Relaxed structures from a DFT study of the gas-phase ligand exchange Co(CH2CHCH2)(CO)3 + AlCl3 → CoCl(CO)3 + Al(CH2CHCH2)Cl2

They can include metastable forms and fragments. Learned potentials proposed many of the starting structures.

A free molecule (6 C, 1 Co, 5 H and 3 O atoms, singlet), relaxed in ωB97X-D3(BJ):
15
pbc="F F F"
Co 0.39 -0.172 0.39
C -0.143 1.364 -0.884
H -0.83 2.016 -0.337
H 0.625 1.888 -1.46
C -0.59 0.094 -1.323
H -0.13 -0.407 -2.18
C -1.452 -0.6 -0.439
H -1.724 -1.636 -0.663
H -2.202 -0.041 0.128
C 0.656 -1.91 0.694
O 0.785 -3.028 0.883
C -0.176 0.563 1.969
O -0.515 1.014 2.96
C 2.109 0.268 0.201
O 3.197 0.586 0.063

A free molecule (3 C, 1 Cl, 1 Co and 3 O atoms, triplet), relaxed in ωB97X-D3(BJ):
8
pbc="F F F"
Co 0.099 0.505 0.238
C 1.479 -0.828 0.393
O 2.325 -1.568 0.516
C -0.219 0.465 -1.66
O -0.399 0.507 -2.776
C -1.424 -0.487 0.872
O -2.332 -1.022 1.283
Cl 0.472 2.428 1.135

A free molecule (1 Al, 3 C, 2 Cl and 5 H atoms, singlet), relaxed in ωB97X-D3(BJ):
11
pbc="F F F"
Al 0.364 1.012 0.908
C -0.297 0.865 -0.906
H 0.522 0.896 -1.637
H -1.155 1.46 -1.233
C -0.659 -0.531 -0.487
H -1.719 -0.729 -0.28
C 0.238 -1.481 -0.143
H 1.312 -1.349 -0.323
H -0.083 -2.438 0.276
Cl 2.416 0.978 1.312
Cl -0.938 1.316 2.514

The reactants' complex (1 Al, 6 C, 3 Cl, 1 Co, 5 H and 3 O atoms, singlet), relaxed in ωB97X-D3(BJ):
19
pbc="F F F"
Co 0.178 0.071 0.612
C -0.062 1.784 -0.538
H -0.341 2.583 0.153
H 0.71 2.035 -1.27
C -0.996 0.778 -0.873
H -0.945 0.272 -1.84
C -1.836 0.286 0.152
H -2.425 -0.611 -0.051
H -2.251 0.971 0.896
C -0.132 -1.58 1.26
O -0.402 -2.559 1.766
C 0.023 0.995 2.22
O -0.06 1.547 3.206
C 1.967 0.192 0.444
O 3.084 0.383 0.411
Al 0.768 -1.515 -1.315
Cl -1.049 -2.483 -1.835
Cl 1.562 -0.28 -2.849
Cl 2.208 -2.869 -0.55

An intermediate (1 Al, 6 C, 3 Cl, 1 Co, 5 H and 3 O atoms, singlet), relaxed in ωB97X-D3(BJ):
19
pbc="F F F"
Co 0.632 -0.472 1.107
C -1.356 0.748 -1.591
H -2.079 1.427 -1.119
H -1.426 0.692 -2.685
C -1.133 -0.486 -0.938
H -0.708 -1.285 -1.56
C -1.347 -0.793 0.422
H -1.499 -1.856 0.642
H -2 -0.111 0.976
C 1.294 -1.666 -0.05
O 1.697 -2.514 -0.694
C -0.079 -0.792 2.764
O -0.537 -1.095 3.76
C 2.296 -0.155 1.722
O 3.34 0.069 2.102
Al 0.361 1.826 -1.366
Cl 0.05 3.749 -2.169
Cl 0.454 1.921 0.817
Cl 2.042 0.793 -2.14
